Relaxed structures: R-3m RbTbSe2(10-11) on I41/a BaAu2O4(100)

4 cells of RbTbSe2(10-11) on 2 of BaAu2O4(100), with [2-31-1] along [001]; the film is strained by +1.2% and −3.1% in the plane and +0.7% along its normal. The learned potential PET-MAD placed the film on the substrate, for up to three pairs of terminations. DFT then relaxed up to 6 Å on each side of the interface, with the rest of the substrate held and the rest of the film rigid, and the same atoms of each slab alone.

The interface (48 Au, 24 Ba, 96 O, 20 Rb, 40 Se and 20 Tb atoms), relaxed in r2SCAN+rVV10:
248
Lattice="0 10.2838 0 -12.8514 0 0 0 0 51.2" pbc="T T F"
O -7.385 8.144 6.658
O -0.959 8.144 6.658
Au -12.729 6.53 6.856
Au -6.303 6.53 6.856
O -12.054 4.708 6.968
O -5.628 4.708 6.968
O -10.979 7.398 7.224
O -4.553 7.398 7.224
O -7.893 0.524 7.612
O -1.468 0.524 7.612
Ba -12.839 2.449 8.132
Ba -6.413 2.449 8.132
Ba -9.759 5.227 8.196
Ba -3.334 5.227 8.196
Au -11.163 9.019 8.323
Au -8.055 9.006 8.309
Au -4.738 9.019 8.323
Au -1.629 9.006 8.309
O -11.305 0.518 9.188
O -4.879 0.518 9.188
O -8.232 7.167 9.191
O -1.806 7.167 9.191
O -10.577 3.069 9.696
O -4.152 3.069 9.696
O -7.434 4.618 9.69
O -1.008 4.618 9.69
Au -9.604 1.309 9.848
Au -3.179 1.309 9.848
Au -6.507 6.384 9.845
Au -0.081 6.384 9.845
O -12.019 8.162 10.016
O -5.593 8.162 10.016
O -8.741 9.798 10.035
O -2.315 9.798 10.035
O -7.878 2.109 10.478
O -1.452 2.109 10.478
O -11.171 5.608 10.465
O -4.745 5.608 10.465
Ba -6.438 0.02 11.435
Ba -0.012 0.02 11.435
Au -11.252 3.852 11.427
Au -8.03 3.851 11.437
Au -4.826 3.852 11.427
Au -1.605 3.851 11.437
Ba -9.649 7.702 11.459
Ba -3.223 7.702 11.459
O -11.359 2.091 12.391
O -4.933 2.091 12.391
O -8.146 5.622 12.391
O -1.72 5.622 12.391
O -7.373 8.193 12.936
O -0.948 8.193 12.936
O -10.586 9.804 12.936
O -4.16 9.804 12.936
Au -9.639 1.286 13.049
Au -3.213 1.286 13.049
Au -6.426 6.427 13.049
Au 0 6.427 13.049
O -8.691 3.051 13.163
O -2.265 3.051 13.163
O -11.904 4.662 13.163
O -5.478 4.662 13.163
O -7.918 0.48 13.708
O -1.493 0.48 13.708
O -11.131 7.233 13.708
O -4.706 7.233 13.708
Ba -6.426 2.571 14.656
Ba 0 2.571 14.656
Ba -9.639 5.142 14.656
Ba -3.213 5.142 14.656
Au -11.245 8.998 14.656
Au -8.032 8.998 14.656
Au -4.819 8.998 14.656
Au -1.606 8.998 14.656
O -11.359 0.48 15.603
O -4.933 0.48 15.603
O -8.146 7.233 15.603
O -1.72 7.233 15.603
O -10.586 3.051 16.149
O -4.16 3.051 16.149
O -7.373 4.662 16.149
O -0.948 4.662 16.149
Au -9.639 1.286 16.262
Au -3.213 1.286 16.262
Au -6.426 6.427 16.262
Au 0 6.427 16.262
O -11.904 8.193 16.376
O -5.478 8.193 16.376
O -8.691 9.804 16.376
O -2.265 9.804 16.376
O -7.918 2.091 16.921
O -1.493 2.091 16.921
O -11.131 5.622 16.921
O -4.706 5.622 16.921
Ba -6.426 0 17.869
Ba 0 0 17.869
Au -11.245 3.856 17.869
Au -8.032 3.856 17.869
Au -4.819 3.856 17.869
Au -1.606 3.856 17.869
Ba -9.639 7.713 17.869
Ba -3.213 7.713 17.869
O -11.359 2.091 18.816
O -4.933 2.091 18.816
O -8.146 5.622 18.816
O -1.72 5.622 18.816
O -7.373 8.193 19.361
O -0.948 8.193 19.361
O -10.586 9.804 19.361
O -4.16 9.804 19.361
Au -9.639 1.286 19.475
Au -3.213 1.286 19.475
Au -6.426 6.427 19.475
Au 0 6.427 19.475
O -8.691 3.051 19.589
O -2.265 3.051 19.589
O -11.904 4.662 19.589
O -5.478 4.662 19.589
O -7.918 0.48 20.134
O -1.493 0.48 20.134
O -11.131 7.233 20.134
O -4.706 7.233 20.134
Ba -3.192 5.106 21.026
Ba -12.821 2.627 21.109
Ba -6.46 2.598 21.067
Au -11.236 9.003 21.062
Au -7.984 9.005 21.079
Au -4.818 8.988 21.087
Au -1.641 8.988 21.072
Ba -9.684 5.161 21.172
O -4.987 0.446 22.048
O -11.265 0.473 22.013
O -1.781 7.223 22.001
O -8.102 7.269 22.072
O -10.482 3.031 22.498
O -4.219 2.986 22.517
Au -9.514 1.302 22.621
O -7.367 4.71 22.601
Au -3.269 1.253 22.675
O -1.012 4.719 22.739
Au -6.402 6.434 22.7
Au -0.021 6.472 22.751
O -5.399 8.172 22.84
O -11.983 8.263 22.775
O -8.532 9.839 22.8
O -2.319 9.764 22.811
O -4.683 5.563 23.222
O -1.568 2.106 23.297
O -7.86 2.191 23.371
O -11.178 5.754 23.405
Ba -0.069 0.091 24.122
Ba -9.718 7.817 24.122
Ba -3.127 7.428 24.23
Au -11.393 2.761 24.275
Au -4.764 3.856 24.259
Au -8.163 3.953 24.311
Ba -6.383 10.223 24.323
Au -1.607 3.791 24.408
O -4.925 2.073 25.208
O -8.307 5.811 25.187
O -1.603 5.437 25.606
Au -9.072 1.143 25.831
Au -3.256 1.099 25.894
O -9.051 3.166 25.888
O -8.674 9.434 25.899
O -12.229 2.196 25.998
O -3.98 9.502 25.999
O -2.306 2.836 26.092
Rb -11.632 5.268 26.088
Se -4.992 5.239 26.245
Se -2.084 9.35 26.668
Se -8.524 6.092 27
Se -12.109 9.033 26.998
Rb -6.717 2.725 27.174
Tb -2.445 4.601 27.373
Tb -12.344 1.539 27.908
Tb -9.316 9.228 27.889
Tb -5.999 6.831 28.25
Se -0.168 4.109 29.003
Se -6.674 9.38 28.989
Se -9.778 1.51 29.058
Se -3.371 6.799 29.06
Rb -3.523 10.089 29.645
Rb -9.95 4.779 29.768
Rb -0.279 7.464 29.778
Rb -6.756 2.277 30.279
Se -3.614 3.087 30.463
Se -0.428 0.467 30.617
Se -6.821 5.624 30.582
Se -10.01 8.115 30.617
Tb -10.63 0.502 31.618
Tb -0.979 3.09 31.567
Tb -4.085 5.652 31.609
Tb -7.379 8.281 31.668
Se -7.891 0.605 32.597
Se -11.104 3.175 32.597
Se -1.465 5.747 32.597
Se -4.678 8.317 32.597
Rb -4.779 1.39 33.438
Rb -7.991 3.961 33.438
Rb -11.204 6.532 33.438
Rb -1.566 9.103 33.438
Se -1.664 2.172 34.274
Se -4.877 4.743 34.274
Se -8.089 7.314 34.274
Se -11.302 9.885 34.274
Tb -11.838 2.253 35.251
Tb -2.2 4.824 35.251
Tb -5.413 7.395 35.251
Tb -8.626 9.966 35.251
Se -9.162 2.337 36.229
Se -12.375 4.908 36.229
Se -2.737 7.479 36.229
Se -5.949 10.05 36.229
Rb -2.837 0.552 37.07
Rb -6.05 3.123 37.07
Rb -9.263 5.694 37.07
Rb -12.476 8.265 37.07
Se -12.573 1.333 37.906
Se -2.935 3.904 37.906
Se -6.148 6.475 37.906
Se -9.361 9.046 37.906
Tb -9.886 1.403 38.871
Tb -0.261 3.96 38.879
Tb -3.46 6.545 38.871
Tb -6.687 9.101 38.879
Se -7.145 1.536 39.744
Se -10.37 4.128 39.733
Se -0.72 6.678 39.744
Se -3.944 9.27 39.733
Rb -7.199 4.89 40.808
Rb -0.773 10.031 40.808
Rb -4.07 2.379 40.874
Rb -10.496 7.521 40.874
Se -10.507 0.565 41.551
Se -0.914 3.098 41.606
Se -4.082 5.707 41.551
Se -7.339 8.24 41.606
Tb -7.749 0.777 42.34
Tb -10.961 3.308 42.301
Tb -1.324 5.919 42.34
Tb -4.536 8.449 42.301
Se -5.259 0.542 43.536
Se -8.452 3.192 43.482
Se -11.685 5.684 43.536
Se -2.027 8.334 43.482
Rb -2.17 1.172 44.512
Rb -8.596 6.314 44.512

The strained slab of R-3m RbTbSe2(10-11) alone (20 Rb, 40 Se and 20 Tb atoms), relaxed in r2SCAN+rVV10:
80
Lattice="0 10.2838 0 -12.8514 0 0 0 0 32" pbc="T T F"
Rb -5.392 0.602 6.738
Rb -11.816 5.741 6.739
Se -2.303 1.234 7.716
Se -8.728 6.375 7.717
Se -5.539 3.732 7.774
Se -11.965 8.874 7.774
Tb -12.666 1.004 8.935
Tb -6.239 6.147 8.935
Tb -3.03 3.609 8.965
Tb -9.456 8.75 8.965
Se -0.222 3.83 9.644
Se -6.648 8.972 9.644
Se -9.905 1.216 9.701
Se -3.479 6.359 9.701
Rb -9.915 4.535 10.384
Rb -3.491 9.678 10.383
Rb -6.788 2.029 10.455
Rb -0.361 7.171 10.456
Se -0.424 0.233 11.515
Se -3.625 2.779 11.522
Se -6.849 5.375 11.515
Se -10.05 7.921 11.522
Tb -10.526 0.372 12.39
Tb -0.876 2.956 12.387
Tb -4.1 5.514 12.39
Tb -7.302 8.098 12.387
Se -7.838 0.443 13.354
Se -11.05 3.014 13.354
Se -1.412 5.585 13.354
Se -4.625 8.156 13.354
Rb -4.725 1.229 14.195
Rb -7.938 3.8 14.195
Rb -11.151 6.371 14.195
Rb -1.512 8.942 14.195
Se -1.61 2.01 15.031
Se -4.823 4.581 15.031
Se -8.036 7.152 15.031
Se -11.249 9.723 15.031
Tb -11.785 2.091 16.007
Tb -2.147 4.662 16.007
Tb -5.359 7.233 16.007
Tb -8.572 9.804 16.007
Se -9.109 2.175 16.985
Se -12.322 4.746 16.985
Se -2.683 7.317 16.985
Se -5.896 9.888 16.985
Rb -2.784 0.39 17.826
Rb -5.997 2.961 17.826
Rb -9.209 5.532 17.826
Rb -12.422 8.103 17.826
Se -12.52 1.172 18.662
Se -2.882 3.743 18.662
Se -6.094 6.314 18.662
Se -9.307 8.885 18.662
Tb -9.832 1.241 19.628
Tb -0.208 3.798 19.636
Tb -3.406 6.383 19.628
Tb -6.633 8.94 19.636
Se -7.092 1.375 20.5
Se -10.316 3.967 20.49
Se -0.666 6.517 20.5
Se -3.891 9.109 20.49
Rb -4.017 2.218 21.631
Rb -7.145 4.728 21.565
Rb -10.442 7.36 21.631
Rb -0.72 9.87 21.565
Se -10.454 0.404 22.307
Se -4.028 5.545 22.307
Se -0.86 2.936 22.362
Se -7.286 8.078 22.362
Tb -7.696 0.616 23.096
Tb -10.908 3.146 23.058
Tb -1.27 5.758 23.096
Tb -4.482 8.288 23.058
Se -8.399 3.03 24.239
Se -1.973 8.172 24.239
Se -5.206 0.381 24.292
Se -11.631 5.523 24.292
Rb -2.117 1.011 25.268
Rb -8.543 6.153 25.268

The interface (48 Au, 24 Ba, 96 O, 20 Rb, 40 Se and 20 Tb atoms), relaxed in r2SCAN+rVV10:
248
Lattice="0 10.2838 0 -12.8514 0 0 0 0 51.2" pbc="T T F"
O -7.737 4.581 6.543
O -1.312 4.581 6.543
O -7.866 7.462 6.602
O -1.441 7.462 6.602
O -11.576 4.585 6.742
O -5.15 4.585 6.742
Au -6.452 6.024 6.7
Au -0.026 6.024 6.7
O -11.384 7.353 6.947
O -4.958 7.353 6.947
Ba -12.812 2.797 7.904
Ba -6.386 2.797 7.904
Ba -9.601 5.447 7.894
Ba -3.175 5.447 7.894
Au -8.246 8.67 8.077
Au -1.821 8.67 8.077
Au -11.366 8.953 8.061
Au -4.94 8.953 8.061
O -11.345 0.543 8.845
O -4.92 0.543 8.845
O -8.091 7.201 9.438
O -1.666 7.201 9.438
Au -9.654 1.329 9.597
Au -3.229 1.329 9.597
O -10.612 3.084 9.563
O -4.186 3.084 9.563
O -7.258 4.653 9.672
O -0.832 4.653 9.672
O -8.66 9.871 9.67
O -2.234 9.871 9.67
Au -12.766 6.41 9.852
Au -6.34 6.41 9.852
O -11.886 8.213 9.912
O -5.46 8.213 9.912
O -7.94 2.128 10.303
O -1.514 2.128 10.303
O -11.03 5.617 10.404
O -4.605 5.617 10.404
Ba -6.453 0.077 11.227
Ba -0.027 0.077 11.227
Au -11.207 3.854 11.318
Au -8.025 3.856 11.323
Au -4.781 3.854 11.318
Au -1.599 3.856 11.323
Ba -9.655 7.759 11.405
Ba -3.23 7.759 11.405
O -11.359 2.091 12.275
O -4.933 2.091 12.275
O -8.146 5.622 12.275
O -1.72 5.622 12.275
O -7.373 8.193 12.82
O -0.948 8.193 12.82
O -10.586 9.804 12.82
O -4.16 9.804 12.82
Au -9.639 1.286 12.934
Au -3.213 1.286 12.934
Au -6.426 6.427 12.934
Au 0 6.427 12.934
O -8.691 3.051 13.048
O -2.265 3.051 13.048
O -11.904 4.662 13.048
O -5.478 4.662 13.048
O -7.918 0.48 13.593
O -1.493 0.48 13.593
O -11.131 7.233 13.593
O -4.706 7.233 13.593
Ba -6.426 2.571 14.541
Ba 0 2.571 14.541
Ba -9.639 5.142 14.541
Ba -3.213 5.142 14.541
Au -11.245 8.998 14.541
Au -8.032 8.998 14.541
Au -4.819 8.998 14.541
Au -1.606 8.998 14.541
O -11.359 0.48 15.488
O -4.933 0.48 15.488
O -8.146 7.233 15.488
O -1.72 7.233 15.488
O -10.586 3.051 16.033
O -4.16 3.051 16.033
O -7.373 4.662 16.033
O -0.948 4.662 16.033
Au -9.639 1.286 16.147
Au -3.213 1.286 16.147
Au -6.426 6.427 16.147
Au 0 6.427 16.147
O -11.904 8.193 16.261
O -5.478 8.193 16.261
O -8.691 9.804 16.261
O -2.265 9.804 16.261
O -7.918 2.091 16.806
O -1.493 2.091 16.806
O -11.131 5.622 16.806
O -4.706 5.622 16.806
Ba -6.426 0 17.753
Ba 0 0 17.753
Au -11.245 3.856 17.753
Au -8.032 3.856 17.753
Au -4.819 3.856 17.753
Au -1.606 3.856 17.753
Ba -9.639 7.713 17.753
Ba -3.213 7.713 17.753
O -11.359 2.091 18.701
O -4.933 2.091 18.701
O -8.146 5.622 18.701
O -1.72 5.622 18.701
O -7.373 8.193 19.246
O -0.948 8.193 19.246
O -10.586 9.804 19.246
O -4.16 9.804 19.246
Au -9.639 1.286 19.36
Au -3.213 1.286 19.36
Au -6.426 6.427 19.36
Au 0 6.427 19.36
O -8.691 3.051 19.474
O -2.265 3.051 19.474
O -11.904 4.662 19.474
O -5.478 4.662 19.474
O -7.918 0.48 20.019
O -1.493 0.48 20.019
O -11.131 7.233 20.019
O -4.706 7.233 20.019
Ba -6.371 2.663 20.856
Au -11.293 9.005 20.945
Au -4.822 9.009 20.946
Ba -0.051 2.657 21.043
Ba -9.685 5.132 20.992
Ba -3.142 5.094 21.001
Au -8.076 8.99 20.963
Au -1.601 8.997 20.955
O -11.501 0.482 21.843
O -4.928 0.522 21.834
O -1.717 7.238 21.928
O -8.189 7.284 22.033
O -10.569 3.033 22.064
Au -9.758 1.295 22.356
O -7.456 4.754 22.535
Au -3.182 1.259 22.619
Au -6.461 6.47 22.617
O -4.12 3.03 22.658
O -5.469 8.217 22.705
O -11.889 8.262 22.73
O -8.872 9.756 22.656
O -2.275 9.764 22.671
O -8.012 2.116 22.786
Au -0.04 6.51 22.792
O -1.109 4.847 22.917
O -1.465 1.972 23.185
O -4.721 5.64 23.154
O -11.185 5.799 23.567
Ba -6.572 0.147 23.716
Ba -3.189 7.752 24.04
Ba -12.8 0.196 24.149
Au -7.705 3.585 24.133
Ba -9.796 7.787 24.194
Au -11.034 3.951 24.354
Au -4.782 4.059 24.363
Au -1.532 3.886 24.64
O -10.961 2.031 24.96
O -7.824 2.182 25.539
Au -9.425 0.95 25.624
Se -6.598 5.017 25.764
O -2.201 9.844 25.775
Au -3.436 1.157 25.86
O -4.762 2.669 25.917
O -5.052 10.253 25.873
O -10.705 9.766 26.064
O -2.012 2.623 26.218
O -8.048 9.998 26.439
Rb -6.176 7.995 26.617
Tb -6.425 1.28 27.087
Se -3.266 6.682 27.096
Rb -12.242 2.531 27.16
Se -1.037 9.652 27.196
Tb -3.355 3.905 27.376
Tb -9.734 9.667 28.066
Tb -0.815 6.996 28.321
Se -8.487 2.716 28.525
Se -10.853 7.142 28.816
Se -4.45 1.92 29.11
Se -1.161 4.373 29.204
Se -7.29 9.365 29.353
Rb -7.618 5.97 29.491
Rb -4.207 8.83 29.701
Rb -1.356 1.093 30.031
Rb -10.967 3.916 30.093
Se -10.938 0.331 30.58
Se -7.93 2.885 30.85
Se -4.606 5.497 30.843
Se -1.303 8.024 30.841
Tb -5.05 2.873 31.699
Tb -11.455 7.97 31.708
Tb -8.255 0.148 31.756
Tb -1.981 5.377 31.778
Se -5.613 0.166 32.719
Se -2.401 2.737 32.719
Se -12.039 5.308 32.719
Se -8.826 7.878 32.719
Rb -12.139 1.951 33.56
Rb -8.927 4.522 33.56
Rb -5.714 7.093 33.56
Rb -2.501 9.664 33.56
Se -9.024 1.169 34.396
Se -5.812 3.74 34.396
Se -2.599 6.311 34.396
Se -12.237 8.882 34.396
Tb -6.348 1.088 35.373
Tb -3.135 3.659 35.373
Tb -12.774 6.23 35.373
Tb -9.561 8.801 35.373
Se -3.672 1.004 36.351
Se -0.459 3.575 36.351
Se -10.097 6.146 36.351
Se -6.885 8.717 36.351
Rb -0.559 0.219 37.192
Rb -10.198 2.789 37.192
Rb -6.985 5.36 37.192
Rb -3.772 7.931 37.192
Se -7.083 2.008 38.028
Se -3.87 4.579 38.028
Se -0.657 7.15 38.028
Se -10.296 9.721 38.028
Tb -4.395 1.938 38.994
Tb -1.196 4.524 39.001
Tb -10.821 7.08 38.994
Tb -7.622 9.665 39.001
Se -1.655 1.805 39.866
Se -11.305 4.355 39.855
Se -8.081 6.947 39.866
Se -4.879 9.496 39.855
Rb -8.134 3.594 40.93
Rb -1.708 8.735 40.93
Rb -11.431 0.962 40.996
Rb -5.005 6.104 40.996
Se -8.274 0.243 41.728
Se -5.017 2.776 41.673
Se -1.849 5.385 41.728
Se -11.443 7.918 41.673
Tb -5.471 0.034 42.423
Tb -11.897 5.176 42.423
Tb -2.259 2.564 42.462
Tb -8.684 7.706 42.462
Se -2.962 0.15 43.604
Se -9.388 5.292 43.604
Se -12.62 2.799 43.658
Se -6.194 7.941 43.658
Rb -9.531 2.169 44.634
Rb -3.105 7.311 44.634

The interface (48 Au, 24 Ba, 96 O, 20 Rb, 40 Se and 20 Tb atoms), relaxed in r2SCAN+rVV10:
248
Lattice="0 10.2838 0 -12.8514 0 0 0 0 51.84" pbc="T T F"
O -8.4 7.685 6.806
O -1.974 7.685 6.806
Au -6.515 7.292 6.902
Au -0.09 7.292 6.902
O -11.183 10.254 6.93
O -4.758 10.254 6.93
O -8.383 0.337 7.531
O -1.957 0.337 7.531
O -11.082 7.362 7.482
O -4.656 7.362 7.482
Ba -12.825 1.731 7.813
Ba -6.399 1.731 7.813
Ba -9.578 5.44 8.293
Ba -3.152 5.44 8.293
Au -8.382 8.9 8.423
Au -1.956 8.9 8.423
Au -11.321 9.106 8.465
Au -4.895 9.106 8.465
O -11.385 0.506 9.541
O -4.96 0.506 9.541
O -8.227 7.196 9.531
O -1.801 7.196 9.531
O -10.558 3.102 9.759
O -4.133 3.102 9.759
O -7.386 4.655 9.775
O -0.96 4.655 9.775
Au -9.618 1.344 9.955
Au -3.192 1.344 9.955
Au -6.439 6.408 9.98
Au -0.013 6.408 9.98
O -11.885 8.143 10.173
O -5.459 8.143 10.173
O -8.681 9.866 10.156
O -2.255 9.866 10.156
O -7.87 2.147 10.474
O -1.444 2.147 10.474
O -11.115 5.592 10.521
O -4.689 5.592 10.521
Au -11.243 3.85 11.498
Au -8.012 3.859 11.499
Au -4.818 3.85 11.498
Au -1.587 3.859 11.499
Ba -6.468 0.005 11.589
Ba -0.043 0.005 11.589
Ba -9.68 7.732 11.614
Ba -3.255 7.732 11.614
O -11.359 2.091 12.486
O -4.933 2.091 12.486
O -8.146 5.622 12.486
O -1.72 5.622 12.486
O -7.373 8.193 13.031
O -0.948 8.193 13.031
O -10.586 9.804 13.031
O -4.16 9.804 13.031
Au -9.639 1.286 13.145
Au -3.213 1.286 13.145
Au -6.426 6.427 13.145
Au 0 6.427 13.145
O -8.691 3.051 13.259
O -2.265 3.051 13.259
O -11.904 4.662 13.259
O -5.478 4.662 13.259
O -7.918 0.48 13.804
O -1.493 0.48 13.804
O -11.131 7.233 13.804
O -4.706 7.233 13.804
Ba -6.426 2.571 14.752
Ba 0 2.571 14.752
Ba -9.639 5.142 14.752
Ba -3.213 5.142 14.752
Au -11.245 8.998 14.752
Au -8.032 8.998 14.752
Au -4.819 8.998 14.752
Au -1.606 8.998 14.752
O -11.359 0.48 15.699
O -4.933 0.48 15.699
O -8.146 7.233 15.699
O -1.72 7.233 15.699
O -10.586 3.051 16.244
O -4.16 3.051 16.244
O -7.373 4.662 16.244
O -0.948 4.662 16.244
Au -9.639 1.286 16.358
Au -3.213 1.286 16.358
Au -6.426 6.427 16.358
Au 0 6.427 16.358
O -11.904 8.193 16.472
O -5.478 8.193 16.472
O -8.691 9.804 16.472
O -2.265 9.804 16.472
O -7.918 2.091 17.017
O -1.493 2.091 17.017
O -11.131 5.622 17.017
O -4.706 5.622 17.017
Ba -6.426 0 17.964
Ba 0 0 17.964
Au -11.245 3.856 17.964
Au -8.032 3.856 17.964
Au -4.819 3.856 17.964
Au -1.606 3.856 17.964
Ba -9.639 7.713 17.964
Ba -3.213 7.713 17.964
O -11.359 2.091 18.912
O -4.933 2.091 18.912
O -8.146 5.622 18.912
O -1.72 5.622 18.912
O -7.373 8.193 19.457
O -0.948 8.193 19.457
O -10.586 9.804 19.457
O -4.16 9.804 19.457
Au -9.639 1.286 19.571
Au -3.213 1.286 19.571
Au -6.426 6.427 19.571
Au 0 6.427 19.571
O -8.691 3.051 19.684
O -2.265 3.051 19.684
O -11.904 4.662 19.684
O -5.478 4.662 19.684
O -7.918 0.48 20.23
O -1.493 0.48 20.23
O -11.131 7.233 20.23
O -4.706 7.233 20.23
Ba -12.841 2.531 21.131
Ba -6.372 2.578 21.094
Ba -9.742 5.101 21.195
Ba -3.161 5.139 21.164
Au -11.213 8.988 21.224
Au -8.055 8.998 21.168
Au -4.81 8.992 21.163
Au -1.537 9.002 21.184
O -4.86 0.461 22.125
O -8.225 7.244 22.103
O -1.556 7.243 22.108
O -11.363 0.442 22.232
O -7.456 4.683 22.415
O -0.703 4.656 22.46
O -4.104 3.026 22.579
Au -6.491 6.415 22.687
Au -3.134 1.289 22.771
Au -12.697 6.425 22.816
Au -9.638 1.253 22.851
O -10.709 2.972 22.854
O -5.558 8.194 22.864
O -8.666 9.783 22.925
O -2.155 9.805 22.933
O -11.754 8.201 23.021
O -7.821 1.997 23.288
O -4.796 5.579 23.328
O -1.458 2.134 23.5
O -11.074 5.559 23.685
Ba -6.322 0.097 24.238
Au -7.754 3.805 24.165
Au -1.585 4.087 24.152
Ba -3.329 7.598 24.192
Au -4.771 3.81 24.325
Ba -0.027 0.185 24.379
Ba -9.455 7.508 24.463
Au -11.251 3.765 24.636
O -1.686 5.954 24.689
O -7.951 5.574 25.023
O -4.611 1.975 25.16
O -11.402 1.966 25.773
O -2.569 3.825 25.834
Au -9.402 2.094 25.972
O -7.597 2.903 25.984
O -5.333 4.617 26.039
Au -2.898 1.945 26.307
O -11.652 4.483 26.516
Se -3.195 9.767 26.745
Tb -7.13 5.025 26.943
Se -6.935 8.212 26.906
Rb -1.121 5.76 27.18
Se -10.47 5.639 27.394
Rb -6.048 1.426 27.454
Se -1.22 2.536 27.97
Tb -11.188 2.802 28.117
Tb -4.832 7.845 28.68
Tb -1.502 0.013 28.932
Se -11.691 0.091 29.369
Se -8.555 2.704 29.353
Se -5.391 5.312 29.435
Se -2.165 7.676 29.668
Rb -8.621 9.489 29.788
Rb -11.806 7.062 30.276
Rb -2.365 4.417 30.433
Rb -5.472 2.104 30.556
Se -11.995 3.683 30.925
Se -5.561 8.962 31.081
Se -8.793 6.353 31.224
Se -2.371 1.109 31.292
Tb -9.297 3.683 31.939
Tb -12.414 1.097 32.129
Tb -6.181 6.219 32.099
Tb -2.866 8.736 32.234
Se -9.82 1.001 33.094
Se -6.607 3.572 33.094
Se -3.394 6.143 33.094
Se -0.181 8.714 33.094
Rb -6.707 0.215 33.935
Rb -3.494 2.786 33.935
Rb -0.281 5.357 33.935
Rb -9.92 7.928 33.935
Se -0.379 2.005 34.771
Se -10.018 4.575 34.771
Se -6.805 7.146 34.771
Se -3.592 9.717 34.771
Tb -10.554 1.924 35.747
Tb -7.341 4.494 35.747
Tb -4.129 7.065 35.747
Tb -0.916 9.636 35.747
Se -7.878 1.839 36.725
Se -4.665 4.41 36.725
Se -1.452 6.981 36.725
Se -11.091 9.552 36.725
Rb -4.766 1.054 37.566
Rb -1.553 3.625 37.566
Rb -11.191 6.196 37.566
Rb -7.979 8.767 37.566
Se -1.651 0.272 38.402
Se -11.289 2.843 38.402
Se -8.076 5.414 38.402
Se -4.864 7.985 38.402
Tb -11.814 0.203 39.368
Tb -8.616 2.788 39.375
Tb -5.389 5.345 39.368
Tb -2.19 7.93 39.375
Se -9.074 0.069 40.24
Se -5.873 2.619 40.23
Se -2.648 5.211 40.24
Se -12.299 7.761 40.23
Rb -2.702 1.858 41.305
Rb -9.127 7 41.305
Rb -12.424 4.368 41.37
Rb -5.999 9.51 41.37
Se -12.436 1.04 42.047
Se -6.01 6.182 42.047
Se -9.268 3.649 42.102
Se -2.842 8.791 42.102
Tb -9.678 0.828 42.836
Tb -6.465 3.44 42.798
Tb -3.252 5.97 42.836
Tb -0.039 8.582 42.798
Se -7.188 1.063 44.032
Se -3.955 3.556 43.979
Se -0.762 6.205 44.032
Se -10.381 8.698 43.979
Rb -4.099 0.433 45.008
Rb -10.525 5.575 45.008
